Relaxed structures: MgLaIrGe2

A uniaxial stress strained MgLaIrGe2 along [001]. Positive strain is tensile. The atoms and the rest of the lattice relaxed, so that the only stress is the imposed one.

MgLaIrGe2 (I-4m2), relaxed in PBEsol (Quantum ESPRESSO):
{"group": "I-4m2", "cell": {"a": 4.16, "c": 11.091}, "sites": [["Ge", "4e", 0, 0, 0.3858], ["Ir", "2c", 0, 0.5, 0.25], ["La", "2a", 0, 0, 0], ["Mg", "2d", 0, 0.5, 0.75]]}

MgLaIrGe2 (I-4m2), relaxed in TPSS (VASP):
{"group": "I-4m2", "cell": {"a": 4.191, "c": 11.218}, "sites": [["Ge", "4e", 0, 0, 0.3859], ["Ir", "2c", 0, 0.5, 0.25], ["La", "2a", 0, 0, 0], ["Mg", "2d", 0, 0.5, 0.75]]}

MgLaIrGe2 (I-4m2), relaxed in HSE06 (our DFT code):
{"group": "I-4m2", "cell": {"a": 4.189, "c": 11.122}, "sites": [["Ge", "4e", 0, 0, 0.3849], ["Ir", "2c", 0, 0.5, 0.25], ["La", "2a", 0, 0, 0], ["Mg", "2d", 0, 0.5, 0.75]]}

MgLaIrGe2 (I-4m2), relaxed in HSEsol (our DFT code):
{"group": "I-4m2", "cell": {"a": 4.156, "c": 11.036}, "sites": [["Ge", "4e", 0, 0, 0.3852], ["Ir", "2c", 0, 0.5, 0.25], ["La", "2a", 0, 0, 0], ["Mg", "2d", 0, 0.5, 0.75]]}

MgLaIrGe2 (I-4m2), relaxed in BLYP (SIESTA):
{"group": "I-4m2", "cell": {"a": 4.298, "c": 11.435}, "sites": [["Ge", "4e", 0, 0, 0.3829], ["Ir", "2c", 0, 0.5, 0.25], ["La", "2a", 0, 0, 0], ["Mg", "2d", 0, 0.5, 0.75]]}

MgLaIrGe2 (I-4m2), +1.2% uniaxial strain along [001], relaxed in r2SCAN (our DFT code):
{"group": "I-4m2", "cell": {"a": 4.187, "c": 11.273}, "sites": [["Ge", "4e", 0, 0, 0.3846], ["Ir", "2c", 0, 0.5, 0.25], ["La", "2a", 0, 0, 0], ["Mg", "2d", 0, 0.5, 0.75]]}

MgLaIrGe2 (I-4m2), +1.2% uniaxial strain along [001], relaxed in PBEsol (Quantum ESPRESSO):
{"group": "I-4m2", "cell": {"a": 4.144, "c": 11.224}, "sites": [["Ge", "4e", 0, 0, 0.3861], ["Ir", "2c", 0, 0.5, 0.25], ["La", "2a", 0, 0, 0], ["Mg", "2d", 0, 0.5, 0.75]]}

MgLaIrGe2 (I-4m2), +1.2% uniaxial strain along [001], relaxed in TPSS (VASP):
{"group": "I-4m2", "cell": {"a": 4.175, "c": 11.352}, "sites": [["Ge", "4e", 0, 0, 0.3862], ["Ir", "2c", 0, 0.5, 0.25], ["La", "2a", 0, 0, 0], ["Mg", "2d", 0, 0.5, 0.75]]}

MgLaIrGe2 (I-4m2), +1.2% uniaxial strain along [001], relaxed in HSE06 (our DFT code):
{"group": "I-4m2", "cell": {"a": 4.175, "c": 11.255}, "sites": [["Ge", "4e", 0, 0, 0.3851], ["Ir", "2c", 0, 0.5, 0.25], ["La", "2a", 0, 0, 0], ["Mg", "2d", 0, 0.5, 0.75]]}

MgLaIrGe2 (I-4m2), +1.2% uniaxial strain along [001], relaxed in HSEsol (our DFT code):
{"group": "I-4m2", "cell": {"a": 4.142, "c": 11.169}, "sites": [["Ge", "4e", 0, 0, 0.3854], ["Ir", "2c", 0, 0.5, 0.25], ["La", "2a", 0, 0, 0], ["Mg", "2d", 0, 0.5, 0.75]]}

MgLaIrGe2 (I-4m2), +1.2% uniaxial strain along [001], relaxed in BLYP (SIESTA):
{"group": "I-4m2", "cell": {"a": 4.282, "c": 11.573}, "sites": [["Ge", "4e", 0, 0, 0.3835], ["Ir", "2c", 0, 0.5, 0.25], ["La", "2a", 0, 0, 0], ["Mg", "2d", 0, 0.5, 0.75]]}

MgLaIrGe2 (I-4m2), +2.4% uniaxial strain along [001], relaxed in r2SCAN (our DFT code):
{"group": "I-4m2", "cell": {"a": 4.173, "c": 11.407}, "sites": [["Ge", "4e", 0, 0, 0.3846], ["Ir", "2c", 0, 0.5, 0.25], ["La", "2a", 0, 0, 0], ["Mg", "2d", 0, 0.5, 0.75]]}

MgLaIrGe2 (I-4m2), +2.4% uniaxial strain along [001], relaxed in PBEsol (Quantum ESPRESSO):
{"group": "I-4m2", "cell": {"a": 4.129, "c": 11.357}, "sites": [["Ge", "4e", 0, 0, 0.3863], ["Ir", "2c", 0, 0.5, 0.25], ["La", "2a", 0, 0, 0], ["Mg", "2d", 0, 0.5, 0.75]]}

MgLaIrGe2 (I-4m2), +2.4% uniaxial strain along [001], relaxed in TPSS (VASP):
{"group": "I-4m2", "cell": {"a": 4.16, "c": 11.487}, "sites": [["Ge", "4e", 0, 0, 0.3863], ["Ir", "2c", 0, 0.5, 0.25], ["La", "2a", 0, 0, 0], ["Mg", "2d", 0, 0.5, 0.75]]}

MgLaIrGe2 (I-4m2), +2.4% uniaxial strain along [001], relaxed in HSE06 (our DFT code):
{"group": "I-4m2", "cell": {"a": 4.161, "c": 11.389}, "sites": [["Ge", "4e", 0, 0, 0.3852], ["Ir", "2c", 0, 0.5, 0.25], ["La", "2a", 0, 0, 0], ["Mg", "2d", 0, 0.5, 0.75]]}

MgLaIrGe2 (I-4m2), +2.4% uniaxial strain along [001], relaxed in HSEsol (our DFT code):
{"group": "I-4m2", "cell": {"a": 4.128, "c": 11.301}, "sites": [["Ge", "4e", 0, 0, 0.3856], ["Ir", "2c", 0, 0.5, 0.25], ["La", "2a", 0, 0, 0], ["Mg", "2d", 0, 0.5, 0.75]]}

MgLaIrGe2 (I-4m2), +2.4% uniaxial strain along [001], relaxed in BLYP (SIESTA):
{"group": "I-4m2", "cell": {"a": 4.27, "c": 11.71}, "sites": [["Ge", "4e", 0, 0, 0.383], ["Ir", "2c", 0, 0.5, 0.25], ["La", "2a", 0, 0, 0], ["Mg", "2d", 0, 0.5, 0.75]]}

MgLaIrGe2 (I-4m2), +3.6% uniaxial strain along [001], relaxed in r2SCAN (our DFT code):
{"group": "I-4m2", "cell": {"a": 4.159, "c": 11.541}, "sites": [["Ge", "4e", 0, 0, 0.3845], ["Ir", "2c", 0, 0.5, 0.25], ["La", "2a", 0, 0, 0], ["Mg", "2d", 0, 0.5, 0.75]]}

MgLaIrGe2 (I-4m2), +3.6% uniaxial strain along [001], relaxed in PBEsol (Quantum ESPRESSO):
{"group": "I-4m2", "cell": {"a": 4.115, "c": 11.49}, "sites": [["Ge", "4e", 0, 0, 0.3864], ["Ir", "2c", 0, 0.5, 0.25], ["La", "2a", 0, 0, 0], ["Mg", "2d", 0, 0.5, 0.75]]}

MgLaIrGe2 (I-4m2), +3.6% uniaxial strain along [001], relaxed in TPSS (VASP):
{"group": "I-4m2", "cell": {"a": 4.146, "c": 11.621}, "sites": [["Ge", "4e", 0, 0, 0.3864], ["Ir", "2c", 0, 0.5, 0.25], ["La", "2a", 0, 0, 0], ["Mg", "2d", 0, 0.5, 0.75]]}

MgLaIrGe2 (I-4m2), +3.6% uniaxial strain along [001], relaxed in HSE06 (our DFT code):
{"group": "I-4m2", "cell": {"a": 4.148, "c": 11.522}, "sites": [["Ge", "4e", 0, 0, 0.3852], ["Ir", "2c", 0, 0.5, 0.25], ["La", "2a", 0, 0, 0], ["Mg", "2d", 0, 0.5, 0.75]]}

MgLaIrGe2 (I-4m2), +3.6% uniaxial strain along [001], relaxed in HSEsol (our DFT code):
{"group": "I-4m2", "cell": {"a": 4.115, "c": 11.434}, "sites": [["Ge", "4e", 0, 0, 0.3856], ["Ir", "2c", 0, 0.5, 0.25], ["La", "2a", 0, 0, 0], ["Mg", "2d", 0, 0.5, 0.75]]}

MgLaIrGe2 (I-4m2), +3.6% uniaxial strain along [001], relaxed in BLYP (SIESTA):
{"group": "I-4m2", "cell": {"a": 4.255, "c": 11.847}, "sites": [["Ge", "4e", 0, 0, 0.3833], ["Ir", "2c", 0, 0.5, 0.25], ["La", "2a", 0, 0, 0], ["Mg", "2d", 0, 0.5, 0.75]]}

MgLaIrGe2 (I-4m2), +3.6% uniaxial strain along [001], other dimensions held, relaxed in r2SCAN (our DFT code):
{"group": "I-4m2", "cell": {"a": 4.202, "c": 11.541}, "sites": [["Ge", "4e", 0, 0, 0.3837], ["Ir", "2c", 0, 0.5, 0.25], ["La", "2a", 0, 0, 0], ["Mg", "2d", 0, 0.5, 0.75]]}

MgLaIrGe2 (I-4m2), +3.6% uniaxial strain along [001], other dimensions held, relaxed in PBEsol (Quantum ESPRESSO):
{"group": "I-4m2", "cell": {"a": 4.16, "c": 11.49}, "sites": [["Ge", "4e", 0, 0, 0.3856], ["Ir", "2c", 0, 0.5, 0.25], ["La", "2a", 0, 0, 0], ["Mg", "2d", 0, 0.5, 0.75]]}

MgLaIrGe2 (I-4m2), +3.6% uniaxial strain along [001], other dimensions held, relaxed in TPSS (VASP):
{"group": "I-4m2", "cell": {"a": 4.19, "c": 11.621}, "sites": [["Ge", "4e", 0, 0, 0.3856], ["Ir", "2c", 0, 0.5, 0.25], ["La", "2a", 0, 0, 0], ["Mg", "2d", 0, 0.5, 0.75]]}

MgLaIrGe2 (I-4m2), +3.6% uniaxial strain along [001], other dimensions held, relaxed in HSE06 (our DFT code):
{"group": "I-4m2", "cell": {"a": 4.189, "c": 11.522}, "sites": [["Ge", "4e", 0, 0, 0.3845], ["Ir", "2c", 0, 0.5, 0.25], ["La", "2a", 0, 0, 0], ["Mg", "2d", 0, 0.5, 0.75]]}

MgLaIrGe2 (I-4m2), +3.6% uniaxial strain along [001], other dimensions held, relaxed in HSEsol (our DFT code):
{"group": "I-4m2", "cell": {"a": 4.156, "c": 11.434}, "sites": [["Ge", "4e", 0, 0, 0.3849], ["Ir", "2c", 0, 0.5, 0.25], ["La", "2a", 0, 0, 0], ["Mg", "2d", 0, 0.5, 0.75]]}

MgLaIrGe2 (I-4m2), +3.6% uniaxial strain along [001], other dimensions held, relaxed in BLYP (SIESTA):
{"group": "I-4m2", "cell": {"a": 4.298, "c": 11.847}, "sites": [["Ge", "4e", 0, 0, 0.382], ["Ir", "2c", 0, 0.5, 0.25], ["La", "2a", 0, 0, 0], ["Mg", "2d", 0, 0.5, 0.75]]}
